Relaxed structures: In0.375Ga0.625As0.625P0.375/In0.5625Al0.3125Ga0.125P on GaAs(001)

Each layer is strained to the substrate's lattice, and an alloy is one quasirandom cell.

A superlattice of the two layers (Al6As14Ga19In23P34), relaxed in r2SCAN:
96
Lattice="7.9917 0 0 0 7.9917 0 0 0 34.6403" pbc="T T T"
Ga 3.997 0 0.74
Ga 0.054 3.995 0.706
Ga 3.962 4.003 0.7
In 0.019 0.007 0.752
As 5.997 3.996 2.02
P 5.884 0.011 2.105
P 2.022 3.993 2.105
P 2.128 0.011 2.209
Ga 2.081 2.032 3.528
Ga 2.058 5.968 3.495
In 5.914 1.992 3.629
In 5.953 6.013 3.603
As 0.122 1.98 4.97
As 0.132 6.018 4.972
P 3.87 2.089 5.1
As 3.877 5.906 5.129
In 0.084 0.003 6.631
In 3.92 0.055 6.615
Ga 3.941 3.938 6.565
In 0.029 3.998 6.569
As 2.089 3.982 8.126
As 5.887 3.976 8.066
P 2.003 0.018 8.238
As 5.997 0.014 8.188
Ga 1.985 1.982 9.534
Ga 2.033 6.017 9.487
Ga 5.951 5.957 9.531
Ga 6.01 2.033 9.58
P 0.036 2.081 10.864
As 0.029 5.905 10.864
As 3.962 1.983 10.967
As 3.959 6.008 10.973
Ga 0.111 3.941 12.306
Ga 3.913 3.99 12.349
In 0.047 0.042 12.378
Ga 3.953 0.004 12.412
As 6.013 3.973 13.57
P 5.891 0.022 13.704
P 2.011 3.976 13.792
P 2.108 0.013 13.905
Ga 2.079 2.028 15.232
In 5.915 2.006 15.228
Ga 2.038 5.96 15.173
In 5.976 5.989 15.159
As 0.084 1.987 16.63
As 0.09 6 16.622
P 3.909 2.095 16.748
As 3.926 5.886 16.722
In 3.986 0.026 18.211
Ga 3.985 3.954 18.206
In 7.973 3.995 18.243
In 7.983 7.987 18.267
P 2.104 3.998 19.599
P 5.864 3.992 19.692
P 2.005 7.977 19.735
P 5.968 7.991 19.812
In 2.03 2.034 21.148
Ga 5.947 2.029 21.09
Al 5.944 5.962 21.095
In 2.045 5.946 21.188
P 7.872 2.108 22.466
P 7.858 5.879 22.494
P 4.105 1.998 22.589
P 4.133 5.99 22.632
Al 4.05 0.017 23.917
In 7.925 0.014 23.9
Al 4.048 3.975 23.911
Al 7.929 3.978 23.892
P 1.992 3.99 25.123
P 2.099 7.99 25.238
P 5.992 3.892 25.275
P 5.875 0.101 25.395
In 2.035 2.032 26.745
Al 5.963 2.036 26.748
In 2.042 5.953 26.741
In 5.966 5.955 26.737
P 7.879 2.004 28.107
P 4.117 2.113 28.226
P 7.984 5.996 28.205
P 4.022 5.888 28.32
In 4.072 0.027 29.689
In 7.909 0.031 29.685
Ga 4.056 3.978 29.694
In 7.922 3.973 29.691
P 2.1 3.973 30.983
P 1.992 0.021 31.076
P 5.883 3.998 31.237
P 5.992 0.009 31.357
In 2.03 5.967 32.515
In 2.032 2.025 32.554
Ga 5.956 2.039 32.633
Al 5.964 5.966 32.628
P 7.93 2.1 33.955
P 7.937 5.896 33.952
P 4.052 6.004 34.041
P 4.055 1.995 34.059
